Relaxed structures from a DFT study of N at the coincidence interface of Mo(110) with O-terminated α-quartz SiO2(0001)

They can include metastable forms and reference structures, such as a clean host or a free molecule. Learned potentials proposed many of the starting structures, and made any amorphous part.

A periodic cell (Mo101NO72Si30), relaxed in r2SCAN with the first 35 atoms held:
204
Lattice="-5.4572 7.7176 0 -11.8239 -5.1451 0 0.0711 -0.8247 23.7967" pbc="T T T"
Mo -11.497 -1.322 0.016
Mo -6.066 6.372 0.036
Mo -10.755 -3.882 0.142
Mo -14.227 -1.244 0.085
Mo -3.311 -1.147 0.101
Mo -9.755 1.146 0.109
Mo -10.728 4.047 0.104
Mo -8.928 -1.288 0.152
Mo -15.163 1.236 0.177
Mo -4.249 1.394 0.173
Mo -5.194 3.97 0.153
Si -12.531 -2.792 21.05
Si -7.523 -2.19 21.165
Si -2.848 -1.933 21.163
Si -14.877 1.474 21.179
Si -10.098 1.715 21.177
Si -5.642 1.717 21.191
O -11.284 -2.181 21.86
O -13.486 1.748 22.001
O -7.02 1.66 22.048
O -8.462 -3.113 22.134
O -4.182 -2.129 22.053
O -1.855 1.932 22.136
O -6.837 -1.115 22.19
O -10.925 0.724 22.181
O -9.459 2.805 22.216
O -1.784 -1.354 22.317
O -4.506 1.902 22.337
O -16.039 1.476 22.351
Mo -13.236 3.101 23.634
Mo -7.103 0.399 23.694
Mo -1.542 0.508 23.728
Mo -12.432 0.595 23.664
Mo -7.851 2.904 23.659
Mo -5.852 -2.061 23.792
Mo -11.584 2.621 2.145
Mo -11.577 -5.103 2.209
Mo -9.72 -2.566 2.227
Mo -13.319 0.018 2.23
Mo -10.663 0.045 2.246
Mo -7.888 -0.004 2.249
Mo -5.2 0.041 2.208
Mo -14.244 2.59 2.198
Mo -8.794 2.595 2.155
Mo -6.122 2.618 2.198
Mo -3.335 2.598 2.222
Mo -9.712 5.16 2.214
Mo -7.017 5.185 2.212
Mo -12.464 -2.539 2.257
Mo -7.016 -2.509 2.251
Mo -2.424 0.034 2.279
Mo -4.251 5.178 2.263
Mo -9.735 1.323 4.439
Mo -7.005 1.315 4.446
Mo -10.617 3.881 4.437
Mo -7.911 3.885 4.445
Mo -10.624 -3.834 4.48
Mo -11.532 -1.276 4.478
Mo -6.076 -1.272 4.45
Mo -14.264 -1.249 4.476
Mo -8.826 -1.244 4.468
Mo -3.363 -1.249 4.463
Mo -15.18 1.327 4.462
Mo -12.442 1.322 4.459
Mo -4.274 1.315 4.461
Mo -1.536 1.318 4.462
Mo -13.349 3.887 4.455
Mo -5.18 3.881 4.46
Mo -6.088 6.456 4.469
Mo -11.543 -5.089 6.707
Mo -12.442 -2.534 6.703
Mo -9.713 -2.541 6.705
Mo -6.985 -2.547 6.676
Mo -13.343 0.02 6.678
Mo -10.63 0.031 6.699
Mo -7.894 0.021 6.669
Mo -5.172 0.04 6.676
Mo -2.424 0.034 6.694
Mo -14.261 2.598 6.696
Mo -11.54 2.605 6.687
Mo -8.809 2.609 6.677
Mo -6.089 2.615 6.678
Mo -3.352 2.59 6.677
Mo -9.714 5.171 6.681
Mo -6.99 5.186 6.678
Mo -4.282 5.196 6.655
Mo -14.401 -1.211 8.782
Mo -10.563 -3.836 8.925
Mo -6.047 -1.285 8.901
Mo -8.828 -1.233 8.914
Mo -3.34 -1.248 8.906
Mo -15.132 1.317 8.938
Mo -12.435 1.294 8.91
Mo -9.69 1.314 8.908
Mo -6.995 1.342 8.896
Mo -4.211 1.281 8.886
Mo -10.605 3.873 8.94
Mo -7.919 3.905 8.945
Mo -5.175 3.906 8.928
Mo -6.068 6.474 8.874
Mo -13.348 3.882 8.96
Mo -11.545 -1.308 9.059
Mo -1.491 1.402 9.127
N -13.175 -1.976 10.255
Mo -6.981 5.317 10.939
Mo -11.454 -5.153 11.047
Mo -7.824 -0.009 10.976
Mo -5.169 0.059 10.959
Mo -11.513 2.478 10.95
Mo -7.098 -2.383 11.115
Mo -13.228 -0.142 11.072
Mo -5.942 2.426 11.058
Mo -14.216 2.638 11.132
Mo -4.242 5.236 11.132
Mo -9.559 -2.483 11.242
Mo -2.242 0 11.213
Mo -10.615 0.105 11.179
Mo -3.46 2.488 11.174
Mo -8.776 2.805 11.28
Mo -9.761 4.965 11.294
O -10.206 -4.101 12.536
O -14.766 -0.968 12.525
O -4.106 -0.826 12.523
O -8.921 0.787 12.579
O -5.768 5.02 12.643
O -12.716 2.746 12.68
O -7.182 2.842 12.724
O -5.875 -2.795 12.818
O -0.619 0.063 12.85
O -2.923 1.367 12.844
O -10.201 -1.356 12.867
O -12.561 0.093 12.959
Si -9.314 -0.306 13.749
Si -3.676 0.219 13.712
Si -11.931 3.705 13.73
Si -6.459 3.967 13.66
Si -11.166 -4.711 13.775
Si -13.677 -0.753 13.77
O -13.049 -2.129 14.29
O -15.732 1.785 14.325
O -8.016 -0.951 14.464
O -10.744 2.923 14.514
O -5.302 3.263 14.531
O -4.933 0.694 14.603
O -2.646 -0.505 14.713
O -7.51 4.656 14.662
O -7.532 -3.486 14.837
O -10.189 0.385 14.906
O -11.529 -3.923 15.135
O -14.298 -0.133 15.116
Si -5.409 1.962 15.477
Si -7.806 -2.091 15.601
Si -10.537 1.776 15.64
Si -8.084 5.851 15.568
Si -12.528 -2.764 15.668
Si -15.264 1.028 15.667
O -4.108 -2.3 16.018
O -6.917 1.722 15.974
O -4.73 5.55 16.404
O -9.134 -2.216 16.483
O -11.888 1.563 16.469
O -11.694 -1.756 16.619
O -6.58 -1.744 16.575
O -1.931 1.848 16.573
O -14.449 1.935 16.73
O -9.361 2.173 16.671
O -4.51 2.244 16.767
O -7.215 6.151 16.887
Si -5.131 -1.982 17.22
Si -7.884 1.902 17.252
Si -10.346 -1.917 17.495
Si -13.052 1.815 17.543
Si -5.748 6.077 17.541
Si -3.122 2.338 17.557
O -4.704 -0.617 17.959
O -11.607 -5.361 18.056
O -14.756 -1.299 18.092
O -7.79 0.556 18.149
O -7.46 3.161 18.171
O -10.104 -0.563 18.348
O -10.55 4.507 18.27
O -12.786 3.192 18.352
O -10.433 -3.126 18.542
O -13.076 0.6 18.604
O -3.237 1.377 18.843
O -5.807 5.099 18.811
Si -10.966 -4.466 19.227
Si -8.783 -0.171 19.204
Si -13.916 -0.595 19.281
Si -4.083 0.076 19.269
Si -11.526 3.669 19.253
Si -6.698 3.896 19.389
O -12.974 -1.706 19.944
O -8.203 -1.515 19.867
O -10.857 2.366 19.912
O -3.006 -0.877 19.978
O -15.198 2.557 20.025
O -5.661 2.939 20.15
O -12.137 -4.158 20.285
O -5.287 0.411 20.3
O -14.855 0.026 20.446
O -8.99 0.822 20.438
O -6.406 -3.132 20.515
O -7.763 4.425 20.484

A periodic cell (Mo100NO72Si30), relaxed in r2SCAN with the first 35 atoms held:
203
Lattice="-5.4572 7.7176 0 -11.8239 -5.1451 0 0.0711 -0.8247 23.7967" pbc="T T T"
Mo -11.497 -1.322 0.016
Mo -6.066 6.372 0.036
Mo -10.755 -3.882 0.142
Mo -14.227 -1.244 0.085
Mo -3.311 -1.147 0.101
Mo -9.755 1.146 0.109
Mo -10.728 4.047 0.104
Mo -8.928 -1.288 0.152
Mo -15.163 1.236 0.177
Mo -4.249 1.394 0.173
Mo -5.194 3.97 0.153
Si -12.531 -2.792 21.05
Si -7.523 -2.19 21.165
Si -2.848 -1.933 21.163
Si -14.877 1.474 21.179
Si -10.098 1.715 21.177
Si -5.642 1.717 21.191
O -11.284 -2.181 21.86
O -13.486 1.748 22.001
O -7.02 1.66 22.048
O -8.462 -3.113 22.134
O -4.182 -2.129 22.053
O -1.855 1.932 22.136
O -6.837 -1.115 22.19
O -10.925 0.724 22.181
O -9.459 2.805 22.216
O -1.784 -1.354 22.317
O -4.506 1.902 22.337
O -16.039 1.476 22.351
Mo -13.236 3.101 23.634
Mo -7.103 0.399 23.694
Mo -1.542 0.508 23.728
Mo -12.432 0.595 23.664
Mo -7.851 2.904 23.659
Mo -5.852 -2.061 23.792
Mo -11.588 2.619 2.146
Mo -11.585 -5.106 2.21
Mo -9.728 -2.568 2.228
Mo -13.324 0.013 2.232
Mo -10.67 0.043 2.246
Mo -5.208 0.036 2.209
Mo -14.25 2.585 2.201
Mo -8.797 2.591 2.157
Mo -6.124 2.615 2.206
Mo -3.342 2.592 2.228
Mo -9.718 5.158 2.219
Mo -7.022 5.18 2.211
Mo -12.471 -2.545 2.256
Mo -7.024 -2.513 2.253
Mo -7.894 -0.008 2.251
Mo -2.43 0.027 2.285
Mo -4.255 5.173 2.265
Mo -9.75 1.319 4.444
Mo -10.633 3.873 4.436
Mo -7.928 3.877 4.448
Mo -10.634 -3.837 4.473
Mo -14.267 -1.261 4.483
Mo -11.547 -1.281 4.483
Mo -6.087 -1.279 4.458
Mo -3.378 -1.259 4.463
Mo -8.84 -1.246 4.468
Mo -15.185 1.313 4.459
Mo -12.455 1.313 4.465
Mo -7.015 1.311 4.453
Mo -4.279 1.307 4.477
Mo -1.552 1.31 4.472
Mo -13.361 3.881 4.458
Mo -5.19 3.87 4.465
Mo -6.091 6.441 4.476
Mo -11.547 -5.1 6.672
Mo -12.467 -2.557 6.719
Mo -9.741 -2.564 6.712
Mo -7.015 -2.556 6.679
Mo -13.374 0.003 6.692
Mo -10.658 0.018 6.703
Mo -7.931 0.01 6.674
Mo -5.197 0.027 6.675
Mo -2.445 0.03 6.71
Mo -14.287 2.592 6.689
Mo -11.559 2.597 6.694
Mo -8.835 2.604 6.684
Mo -6.116 2.601 6.678
Mo -3.372 2.591 6.699
Mo -4.257 5.147 6.684
Mo -9.729 5.174 6.704
Mo -7.015 5.161 6.678
Mo -6.003 6.403 8.786
Mo -10.658 -3.824 8.943
Mo -14.3 -1.295 8.95
Mo -6.099 -1.293 8.906
Mo -8.881 -1.24 8.915
Mo -15.192 1.307 8.917
Mo -12.468 1.299 8.886
Mo -9.735 1.303 8.928
Mo -7.047 1.337 8.899
Mo -4.303 1.309 8.884
Mo -10.645 3.873 8.943
Mo -5.2 3.88 8.95
Mo -11.598 -1.285 9.031
Mo -3.388 -1.228 8.954
Mo -1.603 1.259 9.012
Mo -13.4 3.86 8.96
Mo -7.947 3.917 8.992
N -1.71 -0.422 10.266
Mo -11.547 2.476 10.941
Mo -7.881 -0.015 10.969
Mo -5.235 0.021 10.958
Mo -7.047 5.45 10.981
Mo -11.661 -5.132 11.077
Mo -7.143 -2.42 11.096
Mo -13.45 0.058 11.061
Mo -6.02 2.447 11.055
Mo -14.312 2.556 11.13
Mo -4.33 5.138 11.128
Mo -9.617 -2.478 11.202
Mo -10.827 -0.028 11.216
Mo -3.597 2.501 11.234
Mo -8.837 2.764 11.247
Mo -9.819 5.008 11.258
O -4.103 -0.856 12.415
O -10.203 -4.116 12.457
O -14.685 -0.918 12.514
O -8.963 0.795 12.554
O -5.857 5.019 12.649
O -12.755 2.762 12.656
O -7.255 2.833 12.714
O -5.923 -2.779 12.806
O -3.066 1.511 12.85
O -10.188 -1.389 12.875
O -12.424 0.007 12.854
O -0.563 0.074 12.925
Si -3.638 0.201 13.579
Si -13.552 -0.768 13.731
Si -9.335 -0.289 13.732
Si -11.978 3.722 13.719
Si -6.499 3.925 13.661
Si -11.083 -4.696 13.779
O -12.998 -2.16 14.283
O -15.613 1.813 14.294
O -8.036 -0.907 14.47
O -4.913 0.598 14.53
O -10.794 2.951 14.516
O -5.309 3.19 14.45
O -2.618 -0.547 14.585
O -7.51 4.596 14.704
O -7.596 -3.458 14.805
O -10.242 0.405 14.862
O -11.393 -3.884 15.142
O -14.143 -0.078 15.061
Si -5.343 1.881 15.4
Si -8.048 5.871 15.525
Si -7.806 -2.06 15.591
Si -15.163 1.034 15.627
Si -10.522 1.798 15.624
Si -12.449 -2.769 15.665
O -4.051 -2.272 16.038
O -6.822 1.658 15.991
O -4.639 5.548 16.351
O -9.09 -2.165 16.533
O -6.536 -1.751 16.514
O -11.813 1.593 16.54
O -11.654 -1.713 16.596
O -1.814 1.811 16.602
O -9.28 2.175 16.577
O -4.383 2.214 16.635
O -14.388 1.946 16.713
O -7.127 6.217 16.799
Si -5.11 -1.981 17.206
Si -7.835 1.873 17.222
Si -10.335 -1.891 17.51
Si -3.057 2.313 17.517
Si -5.68 6.066 17.48
Si -13.02 1.826 17.566
O -4.72 -0.621 17.971
O -11.535 -5.397 18.058
O -14.718 -1.319 18.061
O -7.798 0.532 18.132
O -7.448 3.125 18.166
O -10.549 4.498 18.249
O -10.126 -0.547 18.385
O -12.797 3.205 18.384
O -10.444 -3.118 18.531
O -13.071 0.603 18.613
O -5.789 5.06 18.727
O -3.242 1.375 18.813
Si -10.953 -4.463 19.225
Si -8.784 -0.165 19.21
Si -13.919 -0.597 19.27
Si -4.083 0.082 19.265
Si -11.518 3.681 19.256
Si -6.686 3.891 19.363
O -8.213 -1.513 19.875
O -10.855 2.375 19.917
O -12.984 -1.696 19.96
O -3.009 -0.861 19.991
O -15.188 2.586 20.051
O -5.658 2.95 20.16
O -12.142 -4.152 20.267
O -5.289 0.419 20.295
O -14.873 0.037 20.422
O -8.978 0.836 20.44
O -6.388 -3.11 20.514
O -7.749 4.447 20.452

A periodic cell (Mo101NO72Si30), relaxed in r2SCAN with the first 35 atoms held:
204
Lattice="-5.4572 7.7176 0 -11.8239 -5.1451 0 0.0711 -0.8247 23.7967" pbc="T T T"
Mo -11.497 -1.322 0.016
Mo -6.066 6.372 0.036
Mo -10.755 -3.882 0.142
Mo -14.227 -1.244 0.085
Mo -3.311 -1.147 0.101
Mo -9.755 1.146 0.109
Mo -10.728 4.047 0.104
Mo -8.928 -1.288 0.152
Mo -15.163 1.236 0.177
Mo -4.249 1.394 0.173
Mo -5.194 3.97 0.153
Si -12.531 -2.792 21.05
Si -7.523 -2.19 21.165
Si -2.848 -1.933 21.163
Si -14.877 1.474 21.179
Si -10.098 1.715 21.177
Si -5.642 1.717 21.191
O -11.284 -2.181 21.86
O -13.486 1.748 22.001
O -7.02 1.66 22.048
O -8.462 -3.113 22.134
O -4.182 -2.129 22.053
O -1.855 1.932 22.136
O -6.837 -1.115 22.19
O -10.925 0.724 22.181
O -9.459 2.805 22.216
O -1.784 -1.354 22.317
O -4.506 1.902 22.337
O -16.039 1.476 22.351
Mo -13.236 3.101 23.634
Mo -7.103 0.399 23.694
Mo -1.542 0.508 23.728
Mo -12.432 0.595 23.664
Mo -7.851 2.904 23.659
Mo -5.852 -2.061 23.792
Mo -11.584 2.611 2.142
Mo -11.581 -5.112 2.208
Mo -9.725 -2.573 2.224
Mo -13.322 0.006 2.229
Mo -10.665 0.037 2.243
Mo -7.89 -0.014 2.248
Mo -5.203 0.027 2.207
Mo -14.246 2.579 2.199
Mo -8.793 2.585 2.154
Mo -6.119 2.608 2.204
Mo -3.338 2.585 2.222
Mo -9.714 5.149 2.214
Mo -7.018 5.175 2.207
Mo -12.468 -2.551 2.253
Mo -7.019 -2.521 2.252
Mo -2.427 0.02 2.284
Mo -4.252 5.169 2.261
Mo -6.078 -1.293 4.449
Mo -9.74 1.303 4.44
Mo -7.006 1.292 4.447
Mo -13.354 3.866 4.448
Mo -10.621 3.859 4.434
Mo -7.916 3.863 4.442
Mo -10.629 -3.855 4.47
Mo -14.266 -1.268 4.476
Mo -11.54 -1.295 4.478
Mo -8.834 -1.262 4.463
Mo -3.363 -1.274 4.463
Mo -15.184 1.302 4.456
Mo -12.446 1.302 4.461
Mo -4.268 1.295 4.47
Mo -1.539 1.3 4.464
Mo -5.183 3.858 4.46
Mo -6.087 6.429 4.474
Mo -11.547 -5.124 6.682
Mo -12.449 -2.568 6.694
Mo -9.727 -2.577 6.696
Mo -7.001 -2.582 6.669
Mo -13.362 -0.016 6.67
Mo -10.644 0.001 6.696
Mo -7.908 -0.009 6.664
Mo -5.168 0.001 6.672
Mo -2.43 0.006 6.693
Mo -14.28 2.57 6.682
Mo -11.554 2.57 6.681
Mo -8.825 2.571 6.677
Mo -6.092 2.574 6.664
Mo -3.349 2.572 6.688
Mo -9.723 5.133 6.675
Mo -7 5.149 6.678
Mo -4.27 5.143 6.685
Mo -4.231 1.279 8.848
Mo -10.622 -3.855 8.943
Mo -14.289 -1.3 8.925
Mo -8.872 -1.268 8.905
Mo -6.102 -1.326 8.854
Mo -15.172 1.276 8.873
Mo -12.461 1.275 8.867
Mo -9.706 1.27 8.931
Mo -6.991 1.279 8.887
Mo -13.381 3.835 8.94
Mo -7.91 3.838 8.908
Mo -5.161 3.865 8.91
Mo -6.073 6.438 8.874
Mo -11.57 -1.307 9.014
Mo -3.382 -1.297 8.961
Mo -1.541 1.293 9.022
Mo -10.615 3.837 8.969
Mo -5.155 -0.06 10.939
Mo -11.58 2.354 10.95
Mo -7.009 5.25 10.888
Mo -11.392 -5.227 11.047
Mo -7.14 -2.438 11.047
Mo -13.441 0.024 11.023
Mo -7.863 -0.02 10.956
Mo -5.988 2.45 10.991
N -3.302 -1.28 11.084
Mo -4.357 5.177 11.149
Mo -9.566 -2.53 11.234
Mo -10.849 -0.083 11.216
Mo -3.535 2.492 11.208
Mo -14.218 2.562 11.152
Mo -8.772 2.708 11.293
Mo -2.162 0.269 11.386
Mo -9.868 4.78 11.37
O -14.731 -0.972 12.49
O -10.159 -4.108 12.556
O -8.908 0.79 12.568
O -12.76 2.611 12.74
O -7.144 2.775 12.706
O -5.856 5.07 12.742
O -5.92 -2.935 12.767
O -12.44 -0.065 12.826
O -0.628 0.239 12.815
O -10.156 -1.393 12.868
O -5.147 -0.27 12.933
O -3.074 1.36 12.941
Si -13.6 -0.768 13.707
Si -9.3 -0.299 13.731
Si -12.001 3.624 13.747
Si -6.446 3.888 13.675
Si -11.165 -4.653 13.785
Si -3.932 0.254 13.818
O -2.842 -0.881 14.236
O -13.06 -2.149 14.286
O -15.778 1.812 14.325
O -8.008 -0.922 14.476
O -5.257 3.15 14.49
O -10.798 2.914 14.563
O -7.595 -3.477 14.809
O -7.508 4.426 14.761
O -10.233 0.366 14.86
O -14.198 -0.027 15.001
O -11.584 -3.93 15.168
O -4.517 0.768 15.226
Si -8.108 5.762 15.422
Si -7.814 -2.08 15.598
Si -15.225 1.044 15.629
Si -10.558 1.735 15.644
Si -12.593 -2.768 15.691
Si -5.353 2.054 15.674
O -6.882 1.716 16.027
O -4.075 -2.329 16.057
O -4.661 5.519 16.378
O -9.151 -2.176 16.474
O -11.887 1.502 16.501
O -2.065 1.903 16.538
O -11.744 -1.784 16.65
O -6.564 -1.783 16.557
O -9.364 2.112 16.65
O -7.139 6.314 16.597
O -14.428 1.937 16.723
O -4.647 2.591 17.006
Si -5.115 -1.977 17.224
Si -7.905 1.844 17.266
Si -5.767 6.079 17.419
Si -10.371 -1.934 17.494
Si -13.043 1.835 17.561
Si -3.167 2.434 17.613
O -11.626 -5.397 18.042
O -4.71 -0.601 17.961
O -14.656 -1.226 18.111
O -7.823 0.473 18.123
O -7.561 3.073 18.245
O -12.761 3.236 18.321
O -10.521 4.528 18.295
O -10.156 -0.594 18.378
O -10.425 -3.173 18.505
O -13.055 0.687 18.693
O -5.951 5.07 18.652
O -3.245 1.405 18.851
Si -10.984 -4.494 19.205
Si -8.818 -0.201 19.209
Si -13.863 -0.547 19.328
Si -4.081 0.09 19.267
Si -11.51 3.685 19.254
Si -6.735 3.871 19.37
O -8.235 -1.538 19.878
O -10.86 2.374 19.917
O -12.933 -1.675 19.966
O -3.008 -0.868 19.98
O -15.215 2.536 20.012
O -5.666 2.957 20.152
O -12.148 -4.151 20.262
O -5.291 0.418 20.295
O -8.998 0.818 20.426
O -6.4 -3.122 20.517
O -14.851 0.012 20.481
O -7.758 4.43 20.492

A slab (Mo101NO72Si30, net moment 3.5 μB), relaxed in r2SCAN with the first 35 atoms held:
204
Lattice="-5.4572 7.7176 0 -11.8239 -5.1451 0 0 0 35.64" pbc="T T F"
Si -12.531 -2.792 15.338
Si -7.523 -2.19 15.453
Si -14.877 1.474 15.468
Si -10.098 1.715 15.466
Si -5.642 1.717 15.479
Si -8.305 5.784 15.452
O -11.284 -2.181 16.149
O -13.486 1.748 16.289
O -7.02 1.66 16.337
O -9.639 5.588 16.342
O -8.462 -3.113 16.423
O -1.855 1.932 16.425
O -6.837 -1.115 16.478
O -10.925 0.724 16.47
O -9.459 2.805 16.505
O -16.039 1.476 16.639
O -4.506 1.902 16.625
O -7.241 6.363 16.605
Mo -7.851 2.904 17.947
Mo -13.236 3.101 17.922
Mo -7.103 0.399 17.982
Mo -1.542 0.508 18.017
Mo -12.432 0.595 17.952
Mo -11.426 -2.147 18.101
Mo -5.852 -2.061 18.081
Mo -5.995 5.548 18.121
Mo -8.857 -2.112 18.238
Mo -9.684 0.322 18.194
Mo -16.141 3.01 18.227
Mo -5.123 3.145 18.238
Mo -2.332 3.076 18.17
Mo -10.656 3.222 18.189
Mo -8.697 5.745 18.187
Mo -15.092 0.411 18.263
Mo -4.177 0.569 18.258
O -3.883 0.285 6.491
O -6.86 4.258 6.544
O -13.825 -0.552 6.607
O -9.403 -0.783 6.693
O -11.234 -4.006 6.811
O -12.017 2.92 6.925
O -3.334 3.764 7.004
O -8.013 1.277 7.31
O -9.921 -3.291 7.41
O -9.956 5.659 7.543
O -5.909 -2.205 7.77
Si -3.973 -0.5 7.883
Si -8.975 0.089 7.99
O -8.263 2.531 7.994
Si -6.905 3.513 7.965
Si -13.982 -1.159 8.092
Si -11.824 3.932 8.133
Si -10.669 -4.453 8.259
O -5.566 2.689 8.344
O -15.462 1.844 8.548
O -13.084 -2.359 8.65
O -2.561 -0.826 8.641
O -10.207 0.738 8.819
O -4.868 0.25 9.016
O -13.184 4.336 8.968
O -8.109 -0.748 9.068
O -10.797 3.3 9.226
O -7.203 4.448 9.264
O -14.231 -0.26 9.403
O -11.473 -4.098 9.621
Si -5.306 1.689 9.577
Si -7.91 5.779 9.809
Si -7.825 -2.077 9.918
Si -15.125 0.991 9.876
Si -10.45 1.89 9.914
Si -12.439 -2.867 10.034
O -9.355 5.405 10.41
O -6.639 1.542 10.457
O -4.191 2.334 10.563
O -4.631 5.59 10.606
O -6.485 -1.936 10.798
O -11.577 -1.732 10.808
O -11.695 1.452 10.851
O -14.293 1.871 10.944
O -9.183 2.039 10.906
O -9.026 -2.296 10.966
O -1.721 1.793 11.102
O -7.071 6.385 11.056
Si -5.056 -2.096 11.48
Si -7.753 1.779 11.565
Si -3.104 2.328 11.738
Si -5.653 6.101 11.741
Si -10.323 -1.903 11.81
Si -12.939 1.745 11.809
O -4.792 -0.74 12.314
O -16.898 2.284 12.415
O -2.978 3.819 12.37
O -7.73 0.448 12.498
O -7.441 3.041 12.531
O -10.476 4.39 12.547
O -12.766 3.138 12.633
O -10.128 -0.535 12.663
O -10.539 -3.062 12.902
O -13.063 0.551 12.898
O -3.478 1.389 12.996
O -5.819 5.046 12.954
Si -13.954 -0.615 13.542
Si -8.8 -0.184 13.513
Si -4.158 0.046 13.539
Si -11.521 3.651 13.521
Si -10.944 -4.451 13.558
Si -6.673 3.887 13.648
O -8.305 -1.535 14.226
O -13.037 -1.718 14.264
O -3.034 -0.808 14.324
O -10.912 2.357 14.257
O -15.162 2.643 14.403
O -5.639 2.991 14.504
O -12.145 -4.181 14.611
O -5.335 0.403 14.608
O -14.886 0.047 14.71
O -8.981 0.841 14.736
O -7.734 4.464 14.744
O -11.862 4.625 14.756
Mo -11.515 1.796 20.225
Mo -8.724 1.765 20.243
Mo -12.398 -3.367 20.34
Mo -9.656 -3.392 20.313
Mo -13.25 -0.811 20.318
Mo -10.595 -0.781 20.331
Mo -7.819 -0.831 20.331
Mo -5.132 -0.786 20.29
Mo -14.176 1.761 20.283
Mo -6.05 1.795 20.288
Mo -3.265 1.77 20.311
Mo -9.642 4.334 20.301
Mo -12.405 4.381 20.335
Mo -6.947 4.357 20.297
Mo -4.183 4.353 20.349
Mo -5.144 6.934 20.295
Mo -2.356 -0.798 20.372
Mo -8.759 -2.07 22.544
Mo -6.012 -2.099 22.529
Mo -15.115 0.492 22.546
Mo -12.377 0.494 22.55
Mo -9.672 0.501 22.516
Mo -6.931 0.483 22.537
Mo -13.287 3.055 22.535
Mo -10.55 3.058 22.519
Mo -7.841 3.056 22.534
Mo -8.755 5.641 22.542
Mo -11.469 -2.102 22.566
Mo -4.208 0.489 22.556
Mo -1.471 0.488 22.555
Mo -5.111 3.049 22.55
Mo -16.018 3.054 22.554
Mo -2.374 3.068 22.565
Mo -6.015 5.621 22.566
Mo -12.385 -3.368 24.792
Mo -9.652 -3.379 24.785
Mo -13.295 -0.796 24.765
Mo -10.558 -0.806 24.781
Mo -7.838 -0.797 24.755
Mo -5.102 -0.792 24.776
Mo -2.371 -0.798 24.784
Mo -14.209 1.775 24.775
Mo -11.479 1.764 24.768
Mo -8.747 1.775 24.758
Mo -6.022 1.783 24.758
Mo -3.293 1.771 24.775
Mo -12.384 4.345 24.752
Mo -9.66 4.342 24.762
Mo -4.191 4.343 24.794
Mo -6.928 4.354 24.765
Mo -5.103 6.925 24.787
Mo -11.495 -2.072 27.036
Mo -8.737 -2.097 27.015
Mo -6.024 -2.09 27
Mo -15.098 0.484 27.019
Mo -12.37 0.502 26.974
Mo -9.658 0.475 27.018
Mo -6.922 0.493 27.008
Mo -4.204 0.475 26.979
Mo -1.482 0.494 27.041
Mo -13.297 3.048 27.002
Mo -2.355 3.048 27.02
Mo -16.05 3.084 27.035
Mo -10.566 3.073 27.006
Mo -7.835 3.052 27.007
Mo -5.099 3.06 27.022
Mo -8.731 5.634 27.021
Mo -6.008 5.635 27.013
Mo -9.588 -3.325 29.099
Mo -10.538 -0.779 29.092
Mo -7.777 -0.761 29.128
Mo -5.117 -0.808 29.121
Mo -2.398 -0.826 29.098
Mo -14.181 1.755 29.11
Mo -11.491 1.778 29.119
Mo -8.765 1.769 29.133
Mo -5.993 1.778 29.116
Mo -12.394 4.347 29.132
Mo -9.655 4.336 29.133
Mo -6.946 4.307 29.148
Mo -5.105 6.871 29.122
Mo -13.318 -0.786 29.205
Mo -3.29 1.788 29.204
Mo -4.284 4.399 29.194
N -2.783 3.347 30.233
